Relaxed structures: ZrO

Biaxial strain was applied to ZrO in the (0001) plane. Positive strain is tensile. The atoms and the rest of the lattice relaxed, so that the only stress is the imposed one.

ZrO (P-62m), relaxed in r2SCAN (VASP):
{"group": "P-62m", "cell": {"a": 5.286, "c": 3.194}, "sites": [["O", "3f", 0, 0.4058, 0], ["Zr", "1a", 0, 0, 0], ["Zr", "2d", "1/3", "2/3", 0.5]]}

ZrO (P-62m), relaxed in PBEsol (GPAW):
{"group": "P-62m", "cell": {"a": 5.24, "c": 3.156}, "sites": [["O", "3f", 0, 0.4066, 0], ["Zr", "1a", 0, 0, 0], ["Zr", "2d", "1/3", "2/3", 0.5]]}

ZrO (P-62m), relaxed in BLYP (SIESTA):
{"group": "P-62m", "cell": {"a": 5.392, "c": 3.239}, "sites": [["O", "3f", 0, 0.4023, 0], ["Zr", "1a", 0, 0, 0], ["Zr", "2d", "1/3", "2/3", 0.5]]}

ZrO (P-62m), +0.5% biaxial strain in the (0001) plane, relaxed in r2SCAN (VASP):
{"group": "P-62m", "cell": {"a": 5.313, "c": 3.183}, "sites": [["O", "3f", 0, 0.405, 0], ["Zr", "1a", 0, 0, 0], ["Zr", "2d", "1/3", "2/3", 0.5]]}

ZrO (P-62m), +0.5% biaxial strain in the (0001) plane, relaxed in PBEsol (GPAW):
{"group": "P-62m", "cell": {"a": 5.266, "c": 3.143}, "sites": [["O", "3f", 0, 0.4056, 0], ["Zr", "1a", 0, 0, 0], ["Zr", "2d", "1/3", "2/3", 0.5]]}

ZrO (P-62m), +0.5% biaxial strain in the (0001) plane, relaxed in BLYP (SIESTA):
{"group": "P-62m", "cell": {"a": 5.419, "c": 3.226}, "sites": [["O", "3f", 0, 0.4014, 0], ["Zr", "1a", 0, 0, 0], ["Zr", "2d", "1/3", "2/3", 0.5]]}

ZrO (P-62m), +1% biaxial strain in the (0001) plane, relaxed in r2SCAN (VASP):
{"group": "P-62m", "cell": {"a": 5.339, "c": 3.172}, "sites": [["O", "3f", 0, 0.4042, 0], ["Zr", "1a", 0, 0, 0], ["Zr", "2d", "1/3", "2/3", 0.5]]}

ZrO (P-62m), +1% biaxial strain in the (0001) plane, relaxed in PBEsol (GPAW):
{"group": "P-62m", "cell": {"a": 5.293, "c": 3.13}, "sites": [["O", "3f", 0, 0.4047, 0], ["Zr", "1a", 0, 0, 0], ["Zr", "2d", "1/3", "2/3", 0.5]]}

ZrO (P-62m), +1% biaxial strain in the (0001) plane, relaxed in BLYP (SIESTA):
{"group": "P-62m", "cell": {"a": 5.446, "c": 3.212}, "sites": [["O", "3f", 0, 0.4005, 0], ["Zr", "1a", 0, 0, 0], ["Zr", "2d", "1/3", "2/3", 0.5]]}

ZrO (P-62m), +1.5% biaxial strain in the (0001) plane, relaxed in r2SCAN (VASP):
{"group": "P-62m", "cell": {"a": 5.366, "c": 3.16}, "sites": [["O", "3f", 0, 0.4034, 0], ["Zr", "1a", 0, 0, 0], ["Zr", "2d", "1/3", "2/3", 0.5]]}

ZrO (P-62m), +1.5% biaxial strain in the (0001) plane, relaxed in PBEsol (GPAW):
{"group": "P-62m", "cell": {"a": 5.319, "c": 3.115}, "sites": [["O", "3f", 0, 0.4037, 0], ["Zr", "1a", 0, 0, 0], ["Zr", "2d", "1/3", "2/3", 0.5]]}

ZrO (P-62m), +1.5% biaxial strain in the (0001) plane, relaxed in BLYP (SIESTA):
{"group": "P-62m", "cell": {"a": 5.473, "c": 3.199}, "sites": [["O", "3f", 0, 0.3997, 0], ["Zr", "1a", 0, 0, 0], ["Zr", "2d", "1/3", "2/3", 0.5]]}

ZrO (P-62m), +1.5% biaxial strain in the (0001) plane, other dimensions held, relaxed in r2SCAN (VASP):
{"group": "P-62m", "cell": {"a": 5.366, "c": 3.194}, "sites": [["O", "3f", 0, 0.4034, 0], ["Zr", "1a", 0, 0, 0], ["Zr", "2d", "1/3", "2/3", 0.5]]}

ZrO (P-62m), +1.5% biaxial strain in the (0001) plane, other dimensions held, relaxed in PBEsol (GPAW):
{"group": "P-62m", "cell": {"a": 5.319, "c": 3.156}, "sites": [["O", "3f", 0, 0.4041, 0], ["Zr", "1a", 0, 0, 0], ["Zr", "2d", "1/3", "2/3", 0.5]]}

ZrO (P-62m), +1.5% biaxial strain in the (0001) plane, other dimensions held, relaxed in BLYP (SIESTA):
{"group": "P-62m", "cell": {"a": 5.473, "c": 3.239}, "sites": [["O", "3f", 0, 0.3998, 0], ["Zr", "1a", 0, 0, 0], ["Zr", "2d", "1/3", "2/3", 0.5]]}
